Relaxed structures from a DFT study of an adlayer of atomic Al on Al/Sc-terminated Al3Sc(111)

They can include metastable forms and reference structures, such as a clean host or a free molecule. Learned potentials proposed many of the starting structures, and made any amorphous part.

A slab (Al56Sc16), relaxed in rev-vdW-DF2 with the first 32 atoms held:
72
Lattice="11.5808 0 0 -5.7904 10.0292 0 0 0 25" pbc="T T F"
Sc 0 0 6
Al 2.895 0 6
Sc 5.79 0 6
Al 8.686 0 6
Al -1.448 2.507 6
Al 1.448 2.507 6
Al 4.343 2.507 6
Al 7.238 2.507 6
Sc -2.895 5.015 6
Al 0 5.015 6
Sc 2.895 5.015 6
Al 5.79 5.015 6
Al -4.343 7.522 6
Al -1.448 7.522 6
Al 1.448 7.522 6
Al 4.343 7.522 6
Al 1.448 0.836 8.364
Al 4.343 0.836 8.364
Al 7.238 0.836 8.364
Al 10.133 0.836 8.364
Sc 0 3.343 8.364
Al 2.895 3.343 8.364
Sc 5.79 3.343 8.364
Al 8.686 3.343 8.364
Al -1.448 5.85 8.364
Al 1.448 5.85 8.364
Al 4.343 5.85 8.364
Al 7.238 5.85 8.364
Sc -2.895 8.358 8.364
Al 0 8.358 8.364
Sc 2.895 8.358 8.364
Al 5.79 8.358 8.364
Al -0.011 1.705 10.734
Al 4.349 4.147 10.741
Al -1.423 4.165 10.745
Al 1.414 4.172 10.734
Al 7.238 4.162 10.747
Al -2.88 6.695 10.746
Al 2.869 6.708 10.726
Sc 5.79 6.686 10.692
Al -4.312 9.204 10.741
Al 4.311 9.205 10.726
Sc 2.88 1.68 10.78
Al 5.778 1.679 10.764
Sc 8.668 1.673 10.802
Sc -0.01 6.701 10.801
Al -1.46 9.2 10.764
Al 1.46 9.186 10.764
Sc 0.017 0.038 13.038
Sc 2.871 4.981 13.038
Al 5.78 5.029 13.02
Al 4.325 7.532 13.012
Al 7.221 7.524 13.019
Sc -2.867 4.998 13.074
Sc 0.031 10.012 13.131
Al 8.703 0.048 13.215
Al -1.393 2.539 13.237
Al 1.395 2.538 13.216
Al 0 4.951 13.237
Al 1.414 7.483 13.215
Al 2.927 0.023 13.329
Al 4.338 2.468 13.329
Al 7.215 2.511 13.314
Al -1.462 7.54 13.314
Al 2.979 6.721 15.343
Al 4.355 9.104 15.343
Al 4.412 4.332 15.364
Al 7.067 4.378 15.375
Al -3.153 6.735 15.375
Al 5.703 6.737 15.428
Al -4.44 9.057 15.364
Al 1.548 9.136 15.415

A slab (Al58Sc16), relaxed in rev-vdW-DF2 with the first 32 atoms held:
74
Lattice="11.5808 0 0 -5.7904 10.0292 0 0 0 25" pbc="T T F"
Sc 0 0 6
Al 2.895 0 6
Sc 5.79 0 6
Al 8.686 0 6
Al -1.448 2.507 6
Al 1.448 2.507 6
Al 4.343 2.507 6
Al 7.238 2.507 6
Sc -2.895 5.015 6
Al 0 5.015 6
Sc 2.895 5.015 6
Al 5.79 5.015 6
Al -4.343 7.522 6
Al -1.448 7.522 6
Al 1.448 7.522 6
Al 4.343 7.522 6
Al 1.448 0.836 8.364
Al 4.343 0.836 8.364
Al 7.238 0.836 8.364
Al 10.133 0.836 8.364
Sc 0 3.343 8.364
Al 2.895 3.343 8.364
Sc 5.79 3.343 8.364
Al 8.686 3.343 8.364
Al -1.448 5.85 8.364
Al 1.448 5.85 8.364
Al 4.343 5.85 8.364
Al 7.238 5.85 8.364
Sc -2.895 8.358 8.364
Al 0 8.358 8.364
Sc 2.895 8.358 8.364
Al 5.79 8.358 8.364
Al -0.004 1.71 10.743
Al 5.788 1.693 10.739
Al -1.42 4.163 10.741
Al 1.412 4.163 10.743
Al 4.348 4.165 10.727
Al 7.226 4.164 10.729
Al -2.889 6.704 10.729
Al 2.883 6.708 10.726
Sc 5.789 6.687 10.731
Al -4.328 9.196 10.726
Al -1.467 9.184 10.739
Al 1.465 9.183 10.735
Al 4.318 9.193 10.726
Sc 2.897 1.671 10.804
Sc 8.679 1.672 10.805
Sc -0.004 6.692 10.805
Sc -0.005 0.039 13.042
Sc -2.868 4.999 13.029
Sc 2.859 5 13.042
Sc 5.791 -0.001 13.09
Al 5.786 5.041 13.105
Al 4.36 7.512 13.1
Al 7.213 7.513 13.105
Al 2.861 0.023 13.222
Al 8.707 0.03 13.21
Al -1.394 2.546 13.247
Al 1.376 2.549 13.25
Al 4.306 2.525 13.222
Al 7.278 2.52 13.212
Al -0.006 4.949 13.247
Al -1.438 7.48 13.213
Al 1.432 7.489 13.21
Al 5.802 1.776 15.434
Al 4.413 4.294 15.394
Al 7.163 4.295 15.381
Al -3.033 6.693 15.381
Al 3.028 6.7 15.386
Al -4.407 9.075 15.395
Al -1.534 9.132 15.434
Al 1.524 9.15 15.427
Al 4.397 9.071 15.386
Al 5.783 6.69 15.621

A slab (Al58Sc16), relaxed in rev-vdW-DF2 with the first 32 atoms held:
74
Lattice="11.5808 0 0 -5.7904 10.0292 0 0 0 25" pbc="T T F"
Sc 0 0 6
Al 2.895 0 6
Sc 5.79 0 6
Al 8.686 0 6
Al -1.448 2.507 6
Al 1.448 2.507 6
Al 4.343 2.507 6
Al 7.238 2.507 6
Sc -2.895 5.015 6
Al 0 5.015 6
Sc 2.895 5.015 6
Al 5.79 5.015 6
Al -4.343 7.522 6
Al -1.448 7.522 6
Al 1.448 7.522 6
Al 4.343 7.522 6
Al 1.448 0.836 8.364
Al 4.343 0.836 8.364
Al 7.238 0.836 8.364
Al 10.133 0.836 8.364
Sc 0 3.343 8.364
Al 2.895 3.343 8.364
Sc 5.79 3.343 8.364
Al 8.686 3.343 8.364
Al -1.448 5.85 8.364
Al 1.448 5.85 8.364
Al 4.343 5.85 8.364
Al 7.238 5.85 8.364
Sc -2.895 8.358 8.364
Al 0 8.358 8.364
Sc 2.895 8.358 8.364
Al 5.79 8.358 8.364
Al -0.011 1.702 10.735
Al -1.431 4.169 10.745
Al 1.416 4.173 10.735
Al 4.331 4.184 10.705
Al 7.221 4.156 10.744
Al -2.884 6.712 10.744
Al 2.877 6.72 10.737
Sc 5.797 6.683 10.73
Al -4.353 9.201 10.705
Al 1.442 9.197 10.746
Al 4.305 9.192 10.737
Sc 2.894 1.672 10.757
Al 5.794 1.687 10.75
Sc 8.685 1.664 10.803
Sc 0.006 6.691 10.803
Al -1.459 9.183 10.75
Sc 11.547 0.025 13.035
Sc 2.857 5.032 13.036
Sc 5.745 0.026 13.13
Al 4.344 2.574 13.103
Sc -2.889 5.011 13.059
Al 5.776 5.009 13.091
Al -4.345 7.538 13.091
Al 4.394 7.492 13.07
Al -2.952 9.995 13.103
Al -1.403 2.542 13.22
Al 7.292 2.479 13.239
Al -0.007 4.958 13.22
Al -1.396 7.489 13.238
Al 1.381 2.546 13.278
Al 1.461 7.556 13.324
Al 2.872 10 13.324
Al 2.909 1.664 15.432
Al 4.411 4.227 15.424
Al 7.196 4.213 15.408
Al -2.946 6.706 15.408
Al 3.149 6.67 15.396
Al 4.485 8.982 15.396
Al -4.35 9.111 15.424
Al 5.716 1.756 15.458
Al -1.557 9.216 15.458
Al 5.928 6.607 15.609

A slab (Al58Sc16), relaxed in rev-vdW-DF2 with the first 32 atoms held:
74
Lattice="11.5808 0 0 -5.7904 10.0292 0 0 0 25" pbc="T T F"
Sc 0 0 6
Al 2.895 0 6
Sc 5.79 0 6
Al 8.686 0 6
Al -1.448 2.507 6
Al 1.448 2.507 6
Al 4.343 2.507 6
Al 7.238 2.507 6
Sc -2.895 5.015 6
Al 0 5.015 6
Sc 2.895 5.015 6
Al 5.79 5.015 6
Al -4.343 7.522 6
Al -1.448 7.522 6
Al 1.448 7.522 6
Al 4.343 7.522 6
Al 1.448 0.836 8.364
Al 4.343 0.836 8.364
Al 7.238 0.836 8.364
Al 10.133 0.836 8.364
Sc 0 3.343 8.364
Al 2.895 3.343 8.364
Sc 5.79 3.343 8.364
Al 8.686 3.343 8.364
Al -1.448 5.85 8.364
Al 1.448 5.85 8.364
Al 4.343 5.85 8.364
Al 7.238 5.85 8.364
Sc -2.895 8.358 8.364
Al 0 8.358 8.364
Sc 2.895 8.358 8.364
Al 5.79 8.358 8.364
Al 5.794 1.673 10.71
Sc 8.703 1.682 10.728
Al 4.342 4.185 10.71
Al 7.24 4.181 10.73
Sc 0.012 6.696 10.749
Al 2.888 6.698 10.735
Sc 5.808 6.701 10.732
Al 1.452 9.188 10.733
Al 4.338 9.194 10.738
Al 0.009 1.665 10.758
Sc 2.899 1.672 10.765
Al -1.423 4.182 10.76
Al 1.402 4.154 10.77
Al -2.877 6.703 10.758
Al -4.343 9.204 10.766
Al -1.484 9.179 10.76
Sc 2.857 5.002 13.042
Sc -0.031 10.013 13.039
Al 8.631 0.023 13.104
Al 7.244 2.491 13.098
Al 4.416 2.558 13.059
Sc -2.896 5.015 13.085
Al 5.77 5.035 13.106
Al 4.329 7.476 13.109
Al -1.38 2.549 13.234
Al -0.019 5.004 13.25
Al -1.469 7.517 13.217
Al 1.406 7.505 13.246
Al -4.277 7.566 13.244
Sc 5.744 10.006 13.151
Al 2.878 0.011 13.344
Al 1.433 2.5 13.323
Al 7.224 0.898 15.419
Al 4.511 1.079 15.405
Al 8.642 3.289 15.423
Al 3.182 3.375 15.401
Al 4.383 5.819 15.429
Al 7.167 5.839 15.434
Al 2.897 8.377 15.351
Al 9.989 0.817 15.463
Al 5.948 3.434 15.478
Al 5.686 8.249 15.461

A slab (Al60Sc16), relaxed in rev-vdW-DF2 with the first 32 atoms held:
76
Lattice="11.5808 0 0 -5.7904 10.0292 0 0 0 25" pbc="T T F"
Sc 0 0 6
Al 2.895 0 6
Sc 5.79 0 6
Al 8.686 0 6
Al -1.448 2.507 6
Al 1.448 2.507 6
Al 4.343 2.507 6
Al 7.238 2.507 6
Sc -2.895 5.015 6
Al 0 5.015 6
Sc 2.895 5.015 6
Al 5.79 5.015 6
Al -4.343 7.522 6
Al -1.448 7.522 6
Al 1.448 7.522 6
Al 4.343 7.522 6
Al 1.448 0.836 8.364
Al 4.343 0.836 8.364
Al 7.238 0.836 8.364
Al 10.133 0.836 8.364
Sc 0 3.343 8.364
Al 2.895 3.343 8.364
Sc 5.79 3.343 8.364
Al 8.686 3.343 8.364
Al -1.448 5.85 8.364
Al 1.448 5.85 8.364
Al 4.343 5.85 8.364
Al 7.238 5.85 8.364
Sc -2.895 8.358 8.364
Al 0 8.358 8.364
Sc 2.895 8.358 8.364
Al 5.79 8.358 8.364
Sc 2.901 1.668 10.733
Al 5.783 1.682 10.723
Sc 8.683 1.673 10.724
Al 1.419 4.168 10.745
Al 4.341 4.18 10.706
Al 7.225 4.18 10.723
Al 2.89 6.716 10.745
Sc 5.796 6.682 10.733
Al 0 1.668 10.764
Al -1.427 4.171 10.756
Al -2.885 6.708 10.752
Sc 0.01 6.68 10.795
Al -4.354 9.2 10.776
Al -1.461 9.173 10.752
Al 1.465 9.179 10.756
Al 4.346 9.196 10.765
Sc -2.906 5.041 13.045
Sc 2.866 5.031 13.026
Sc -0.028 10.025 13.045
Al 8.619 0.039 13.143
Al 1.486 2.511 13.135
Al 4.342 2.527 13.121
Al 7.211 2.522 13.122
Al 10.065 2.545 13.143
Al 5.773 5.005 13.121
Al 4.359 7.488 13.136
Sc 11.539 0.025 13.222
Al -4.302 7.535 13.201
Al -1.476 7.538 13.231
Al -2.886 9.987 13.201
Al -0.011 5.002 13.336
Al 1.453 7.537 13.336
Al 4.373 0.976 15.431
Al 7.151 0.955 15.421
Al 2.934 3.365 15.443
Al 8.538 3.358 15.421
Al 4.342 5.806 15.443
Al 7.13 5.755 15.431
Al 1.62 0.797 15.548
Al 9.888 0.975 15.539
Al 0.031 3.099 15.451
Al 5.747 3.368 15.509
Al 5.905 8.228 15.548
Al 3.115 8.45 15.453

A slab (Al60Sc16), relaxed in rev-vdW-DF2 with the first 32 atoms held:
76
Lattice="11.5808 0 0 -5.7904 10.0292 0 0 0 25" pbc="T T F"
Sc 0 0 6
Al 2.895 0 6
Sc 5.79 0 6
Al 8.686 0 6
Al -1.448 2.507 6
Al 1.448 2.507 6
Al 4.343 2.507 6
Al 7.238 2.507 6
Sc -2.895 5.015 6
Al 0 5.015 6
Sc 2.895 5.015 6
Al 5.79 5.015 6
Al -4.343 7.522 6
Al -1.448 7.522 6
Al 1.448 7.522 6
Al 4.343 7.522 6
Al 1.448 0.836 8.364
Al 4.343 0.836 8.364
Al 7.238 0.836 8.364
Al 10.133 0.836 8.364
Sc 0 3.343 8.364
Al 2.895 3.343 8.364
Sc 5.79 3.343 8.364
Al 8.686 3.343 8.364
Al -1.448 5.85 8.364
Al 1.448 5.85 8.364
Al 4.343 5.85 8.364
Al 7.238 5.85 8.364
Sc -2.895 8.358 8.364
Al 0 8.358 8.364
Sc 2.895 8.358 8.364
Al 5.79 8.358 8.364
Al -0.002 1.702 10.727
Al -1.425 4.173 10.735
Al 1.415 4.169 10.742
Al 4.341 4.177 10.718
Al 7.233 4.176 10.724
Al -2.89 6.714 10.732
Al 2.883 6.715 10.728
Sc 5.791 6.689 10.733
Al -4.331 9.193 10.707
Al 4.323 9.192 10.707
Sc 2.885 1.679 10.777
Al 5.788 1.691 10.76
Sc 8.692 1.677 10.789
Sc -0.001 6.682 10.79
Al -1.446 9.196 10.767
Al 1.446 9.195 10.758
Sc 0.002 0.025 12.994
Sc -2.88 5.029 13.032
Sc 2.874 5.02 13.034
Al 5.786 5.048 13.124
Al 4.369 7.527 13.119
Al 7.212 7.529 13.111
Sc 5.796 0.045 13.193
Al 4.346 2.576 13.166
Al 7.241 2.569 13.176
Al -0.005 4.936 13.235
Al -1.439 7.49 13.212
Al 1.442 7.492 13.224
Al -2.925 10.001 13.164
Al 2.921 9.998 13.163
Al 1.426 2.516 13.311
Al -1.428 2.519 13.362
Al 4.4 4.294 15.446
Al 7.189 4.308 15.441
Al -3.016 6.722 15.415
Al 3.022 6.73 15.394
Al 4.392 9.149 15.413
Al -4.402 9.15 15.432
Al 8.538 1.548 15.515
Al 1.519 9.082 15.534
Al 3.177 1.488 15.571
Al 5.863 1.875 15.627
Al 5.782 6.71 15.602
Al -1.422 9.001 15.578

A slab (Al60Sc16), relaxed in rev-vdW-DF2 with the first 32 atoms held:
76
Lattice="11.5808 0 0 -5.7904 10.0292 0 0 0 25" pbc="T T F"
Sc 0 0 6
Al 2.895 0 6
Sc 5.79 0 6
Al 8.686 0 6
Al -1.448 2.507 6
Al 1.448 2.507 6
Al 4.343 2.507 6
Al 7.238 2.507 6
Sc -2.895 5.015 6
Al 0 5.015 6
Sc 2.895 5.015 6
Al 5.79 5.015 6
Al -4.343 7.522 6
Al -1.448 7.522 6
Al 1.448 7.522 6
Al 4.343 7.522 6
Al 1.448 0.836 8.364
Al 4.343 0.836 8.364
Al 7.238 0.836 8.364
Al 10.133 0.836 8.364
Sc 0 3.343 8.364
Al 2.895 3.343 8.364
Sc 5.79 3.343 8.364
Al 8.686 3.343 8.364
Al -1.448 5.85 8.364
Al 1.448 5.85 8.364
Al 4.343 5.85 8.364
Al 7.238 5.85 8.364
Sc -2.895 8.358 8.364
Al 0 8.358 8.364
Sc 2.895 8.358 8.364
Al 5.79 8.358 8.364
Al 5.791 1.678 10.73
Sc 8.691 1.676 10.729
Al -1.446 4.177 10.748
Al 1.404 4.153 10.74
Al 4.354 4.178 10.687
Al 7.24 4.187 10.738
Al 2.892 6.706 10.713
Sc 5.8 6.699 10.746
Al 1.445 9.195 10.734
Al -0.001 1.669 10.76
Sc 2.893 1.666 10.77
Al -2.883 6.698 10.77
Sc 0.006 6.68 10.751
Al -4.343 9.193 10.768
Al -1.47 9.179 10.775
Al 4.334 9.191 10.753
Sc 2.902 5 12.95
Sc 5.783 0 13.078
Sc 11.561 0.002 13.138
Al 7.252 2.503 13.144
Al 4.4 2.56 13.098
Sc -2.889 5.028 13.124
Al 5.779 5.027 13.123
Al 4.296 7.513 13.146
Al 8.655 0.006 13.157
Al -1.454 2.516 13.155
Al 1.457 2.497 13.212
Al 0.022 5.036 13.217
Al -1.465 7.538 13.209
Al 1.446 7.509 13.171
Al 2.899 0.006 13.338
Al -4.3 7.572 13.273
Al 4.485 1.098 15.432
Al 2.899 3.303 15.447
Al 4.313 5.816 15.422
Al 9.986 0.755 15.528
Al 7.238 0.941 15.469
Al 8.646 3.294 15.494
Al -0.014 3.362 15.496
Al 5.828 3.46 15.521
Al 1.454 5.794 15.529
Al 7.119 5.835 15.477
Al 2.685 8.266 15.535
Al 5.566 8.274 15.462

A slab (Al60Sc16), relaxed in rev-vdW-DF2 with the first 32 atoms held:
76
Lattice="11.5808 0 0 -5.7904 10.0292 0 0 0 25" pbc="T T F"
Sc 0 0 6
Al 2.895 0 6
Sc 5.79 0 6
Al 8.686 0 6
Al -1.448 2.507 6
Al 1.448 2.507 6
Al 4.343 2.507 6
Al 7.238 2.507 6
Sc -2.895 5.015 6
Al 0 5.015 6
Sc 2.895 5.015 6
Al 5.79 5.015 6
Al -4.343 7.522 6
Al -1.448 7.522 6
Al 1.448 7.522 6
Al 4.343 7.522 6
Al 1.448 0.836 8.364
Al 4.343 0.836 8.364
Al 7.238 0.836 8.364
Al 10.133 0.836 8.364
Sc 0 3.343 8.364
Al 2.895 3.343 8.364
Sc 5.79 3.343 8.364
Al 8.686 3.343 8.364
Al -1.448 5.85 8.364
Al 1.448 5.85 8.364
Al 4.343 5.85 8.364
Al 7.238 5.85 8.364
Sc -2.895 8.358 8.364
Al 0 8.358 8.364
Sc 2.895 8.358 8.364
Al 5.79 8.358 8.364
Sc 2.884 1.667 10.744
Al 5.789 1.698 10.73
Al -1.436 4.152 10.741
Al 7.221 4.176 10.73
Al -2.899 6.693 10.72
Sc 5.786 6.696 10.739
Al -4.349 9.195 10.732
Al -1.462 9.19 10.702
Al 1.475 9.186 10.735
Al -0.02 1.683 10.762
Sc 8.673 1.666 10.777
Al 1.443 4.173 10.761
Al 4.34 4.182 10.758
Sc -0.007 6.683 10.758
Al 2.893 6.684 10.764
Al 4.33 9.194 10.756
Sc -2.884 4.994 13.035
Sc -0.001 10.016 12.969
Sc 11.563 0 13.09
Sc 2.894 5.018 13.149
Al 5.815 5.028 13.146
Al -4.324 7.517 13.124
Al -1.452 7.531 13.146
Al -2.895 10.009 13.136
Al 1.376 2.505 13.209
Al 4.324 2.48 13.164
Al 7.2 2.527 13.188
Al -0.03 4.952 13.213
Al 1.473 7.552 13.209
Al 4.313 7.577 13.231
Al 8.678 0.001 13.332
Al 10.121 2.499 13.271
Al -1.452 5.915 15.437
Al 1.54 0.763 15.475
Al 4.316 0.791 15.478
Al 7.11 0.957 15.527
Al 2.78 3.256 15.532
Al 1.344 5.87 15.465
Al 7.37 5.924 15.473
Al 6.01 8.313 15.475
Al 0.016 8.375 15.479
Al 5.718 3.346 15.599
Al 4.506 5.886 15.562
Al -2.762 8.38 15.607

A slab (Al62Sc16), relaxed in rev-vdW-DF2 with the first 32 atoms held:
78
Lattice="11.5808 0 0 -5.7904 10.0292 0 0 0 25" pbc="T T F"
Sc 0 0 6
Al 2.895 0 6
Sc 5.79 0 6
Al 8.686 0 6
Al -1.448 2.507 6
Al 1.448 2.507 6
Al 4.343 2.507 6
Al 7.238 2.507 6
Sc -2.895 5.015 6
Al 0 5.015 6
Sc 2.895 5.015 6
Al 5.79 5.015 6
Al -4.343 7.522 6
Al -1.448 7.522 6
Al 1.448 7.522 6
Al 4.343 7.522 6
Al 1.448 0.836 8.364
Al 4.343 0.836 8.364
Al 7.238 0.836 8.364
Al 10.133 0.836 8.364
Sc 0 3.343 8.364
Al 2.895 3.343 8.364
Sc 5.79 3.343 8.364
Al 8.686 3.343 8.364
Al -1.448 5.85 8.364
Al 1.448 5.85 8.364
Al 4.343 5.85 8.364
Al 7.238 5.85 8.364
Sc -2.895 8.358 8.364
Al 0 8.358 8.364
Sc 2.895 8.358 8.364
Al 5.79 8.358 8.364
Al 5.79 1.69 10.745
Sc 8.683 1.675 10.741
Al -1.447 4.177 10.746
Al 1.415 4.157 10.735
Al 4.355 4.178 10.712
Sc 0.001 6.691 10.74
Al 2.894 6.7 10.713
Al 1.445 9.2 10.731
Al -0.004 1.674 10.757
Sc 2.892 1.673 10.763
Al 7.229 4.179 10.75
Al -2.894 6.7 10.753
Sc 5.793 6.698 10.752
Al -4.348 9.198 10.755
Al -1.471 9.193 10.754
Al 4.327 9.191 10.751
Sc 2.886 5.011 12.988
Sc 5.767 0.009 13.06
Al 4.383 2.566 13.138
Sc -2.899 5.031 13.092
Sc 5.781 10.028 13.108
Al 8.671 0.001 13.159
Al -1.442 2.504 13.163
Al 1.431 2.504 13.207
Al 7.237 2.507 13.182
Al 0.009 5.022 13.161
Al 5.78 5.035 13.185
Al -1.481 7.548 13.192
Al 1.447 7.525 13.152
Al 4.304 7.519 13.16
Al -4.317 7.578 13.237
Al 2.883 0.024 13.31
Al 10.034 0.725 15.527
Al 7.28 0.864 15.517
Al 4.514 1.138 15.488
Al 2.84 3.291 15.505
Al 1.452 5.81 15.509
Al 4.319 5.823 15.488
Al -1.424 5.908 15.512
Al 7.194 5.91 15.549
Al -0.015 8.3 15.524
Al 5.596 8.274 15.468
Al 8.759 3.295 15.564
Al 0.019 3.37 15.602
Al 5.984 3.46 15.695
Al 2.768 8.268 15.657

A slab (Al62Sc16), relaxed in rev-vdW-DF2 with the first 32 atoms held:
78
Lattice="11.5808 0 0 -5.7904 10.0292 0 0 0 25" pbc="T T F"
Sc 0 0 6
Al 2.895 0 6
Sc 5.79 0 6
Al 8.686 0 6
Al -1.448 2.507 6
Al 1.448 2.507 6
Al 4.343 2.507 6
Al 7.238 2.507 6
Sc -2.895 5.015 6
Al 0 5.015 6
Sc 2.895 5.015 6
Al 5.79 5.015 6
Al -4.343 7.522 6
Al -1.448 7.522 6
Al 1.448 7.522 6
Al 4.343 7.522 6
Al 1.448 0.836 8.364
Al 4.343 0.836 8.364
Al 7.238 0.836 8.364
Al 10.133 0.836 8.364
Sc 0 3.343 8.364
Al 2.895 3.343 8.364
Sc 5.79 3.343 8.364
Al 8.686 3.343 8.364
Al -1.448 5.85 8.364
Al 1.448 5.85 8.364
Al 4.343 5.85 8.364
Al 7.238 5.85 8.364
Sc -2.895 8.358 8.364
Al 0 8.358 8.364
Sc 2.895 8.358 8.364
Al 5.79 8.358 8.364
Al -0.006 1.687 10.747
Sc 8.675 1.674 10.742
Al 1.42 4.175 10.713
Al 4.361 4.16 10.726
Sc -0.004 6.699 10.743
Al 2.888 6.7 10.713
Al 1.45 9.197 10.742
Al 4.332 9.195 10.736
Sc 2.892 1.673 10.767
Al 5.786 1.68 10.751
Al -1.453 4.183 10.752
Al 7.223 4.173 10.754
Al -2.901 6.702 10.76
Sc 5.78 6.691 10.752
Al -4.327 9.194 10.755
Al -1.461 9.194 10.758
Sc 2.873 5.017 12.98
Sc 0.008 0.005 13.061
Al 1.384 2.575 13.133
Sc -2.899 5.026 13.113
Al 1.468 7.516 13.148
Sc -0.014 10.027 13.099
Al 4.332 2.513 13.218
Al 7.213 2.498 13.18
Al 10.111 2.493 13.178
Al -0.006 5.048 13.177
Al 5.76 5.028 13.177
Al -4.325 7.547 13.2
Al 4.325 7.53 13.159
Al -1.491 7.579 13.212
Al 2.895 10.026 13.164
Al 2.895 0.018 13.322
Al 7.289 0.747 15.509
Al 10.06 0.83 15.536
Al 1.25 1.171 15.477
Al 2.931 3.32 15.519
Al 1.487 5.819 15.513
Al 4.34 5.822 15.494
Al 7.18 5.882 15.504
Al 0.158 8.294 15.491
Al 5.764 8.297 15.487
Al 8.553 3.277 15.581
Al 5.761 3.354 15.576
Al -1.456 5.995 15.585
Al -0.225 3.512 15.718
Al 3.01 8.267 15.664

A slab (Al62Sc16), relaxed in rev-vdW-DF2 with the first 32 atoms held:
78
Lattice="11.5808 0 0 -5.7904 10.0292 0 0 0 25" pbc="T T F"
Sc 0 0 6
Al 2.895 0 6
Sc 5.79 0 6
Al 8.686 0 6
Al -1.448 2.507 6
Al 1.448 2.507 6
Al 4.343 2.507 6
Al 7.238 2.507 6
Sc -2.895 5.015 6
Al 0 5.015 6
Sc 2.895 5.015 6
Al 5.79 5.015 6
Al -4.343 7.522 6
Al -1.448 7.522 6
Al 1.448 7.522 6
Al 4.343 7.522 6
Al 1.448 0.836 8.364
Al 4.343 0.836 8.364
Al 7.238 0.836 8.364
Al 10.133 0.836 8.364
Sc 0 3.343 8.364
Al 2.895 3.343 8.364
Sc 5.79 3.343 8.364
Al 8.686 3.343 8.364
Al -1.448 5.85 8.364
Al 1.448 5.85 8.364
Al 4.343 5.85 8.364
Al 7.238 5.85 8.364
Sc -2.895 8.358 8.364
Al 0 8.358 8.364
Sc 2.895 8.358 8.364
Al 5.79 8.358 8.364
Al -0.002 1.688 10.739
Sc 2.892 1.679 10.749
Al -1.444 4.174 10.735
Al 1.435 4.176 10.722
Al 4.353 4.172 10.716
Al 7.219 4.161 10.749
Al -2.893 6.699 10.729
Sc 0.002 6.688 10.748
Al 2.893 6.71 10.726
Al -4.336 9.198 10.728
Al 4.321 9.194 10.749
Al 5.788 1.68 10.768
Sc 8.68 1.671 10.759
Sc 5.785 6.688 10.754
Al -1.454 9.194 10.762
Al 1.439 9.201 10.761
Sc 0.019 0.006 13.028
Sc -2.897 5.039 13.033
Sc 2.888 5.031 13.002
Sc 5.769 0.005 13.161
Al 8.688 0.027 13.226
Al -1.438 2.524 13.199
Al 1.428 2.533 13.17
Al 4.343 2.524 13.182
Al 7.245 2.512 13.212
Al -0.002 5.014 13.178
Al 5.793 5.006 13.175
Al -1.482 7.534 13.185
Al 1.438 7.537 13.191
Al 4.328 7.549 13.18
Al -4.3 7.553 13.174
Al -2.907 10.012 13.194
Al 4.216 0.836 15.534
Al 1.415 0.953 15.488
Al 8.683 3.318 15.547
Al 2.91 3.382 15.531
Al -1.392 5.815 15.505
Al 4.352 5.879 15.494
Al 7.207 5.889 15.462
Al -0.108 8.268 15.53
Al 5.799 8.322 15.474
Al 10.118 0.868 15.577
Al 5.854 3.334 15.591
Al 1.505 5.887 15.568
Al 2.939 8.405 15.621
Al 0.087 3.416 15.721

A slab (Al62Sc16), relaxed in rev-vdW-DF2 with the first 32 atoms held:
78
Lattice="11.5808 0 0 -5.7904 10.0292 0 0 0 25" pbc="T T F"
Sc 0 0 6
Al 2.895 0 6
Sc 5.79 0 6
Al 8.686 0 6
Al -1.448 2.507 6
Al 1.448 2.507 6
Al 4.343 2.507 6
Al 7.238 2.507 6
Sc -2.895 5.015 6
Al 0 5.015 6
Sc 2.895 5.015 6
Al 5.79 5.015 6
Al -4.343 7.522 6
Al -1.448 7.522 6
Al 1.448 7.522 6
Al 4.343 7.522 6
Al 1.448 0.836 8.364
Al 4.343 0.836 8.364
Al 7.238 0.836 8.364
Al 10.133 0.836 8.364
Sc 0 3.343 8.364
Al 2.895 3.343 8.364
Sc 5.79 3.343 8.364
Al 8.686 3.343 8.364
Al -1.448 5.85 8.364
Al 1.448 5.85 8.364
Al 4.343 5.85 8.364
Al 7.238 5.85 8.364
Sc -2.895 8.358 8.364
Al 0 8.358 8.364
Sc 2.895 8.358 8.364
Al 5.79 8.358 8.364
Al 0.004 1.69 10.721
Sc 2.896 1.676 10.735
Al -1.44 4.183 10.711
Al -2.891 6.705 10.721
Sc 0 6.69 10.735
Al -4.335 9.198 10.711
Al 1.448 9.19 10.75
Al 5.787 1.683 10.759
Sc 8.682 1.672 10.771
Al 1.441 4.177 10.755
Al 4.343 4.175 10.75
Al 7.208 4.166 10.756
Al 2.892 6.697 10.76
Sc 5.787 6.687 10.77
Al -1.454 9.191 10.755
Al 4.313 9.181 10.756
Sc 0.018 0.021 13.006
Sc -2.877 5.035 13.007
Sc 5.798 0.018 13.133
Sc 2.903 5.033 13.136
Al 2.89 0.021 13.17
Al 8.712 0.026 13.218
Al -1.398 2.541 13.159
Al 1.453 2.513 13.162
Al 4.338 2.525 13.151
Al 7.258 2.527 13.196
Al -0.005 5.036 13.171
Al 5.818 5.041 13.217
Al -1.443 7.528 13.161
Al 1.442 7.54 13.151
Al 4.364 7.542 13.195
Al -4.294 7.555 13.159
Al 1.459 0.849 15.483
Al 4.257 0.816 15.538
Al 10.124 0.841 15.521
Al 2.831 3.281 15.525
Al 5.822 3.324 15.497
Al 8.684 3.31 15.507
Al 1.362 5.836 15.541
Al -1.437 5.865 15.483
Al 7.23 5.854 15.522
Al -0.069 8.299 15.521
Al 2.929 8.336 15.497
Al 5.787 8.326 15.508
Al -0.028 3.317 15.609
Al -2.928 8.329 15.609
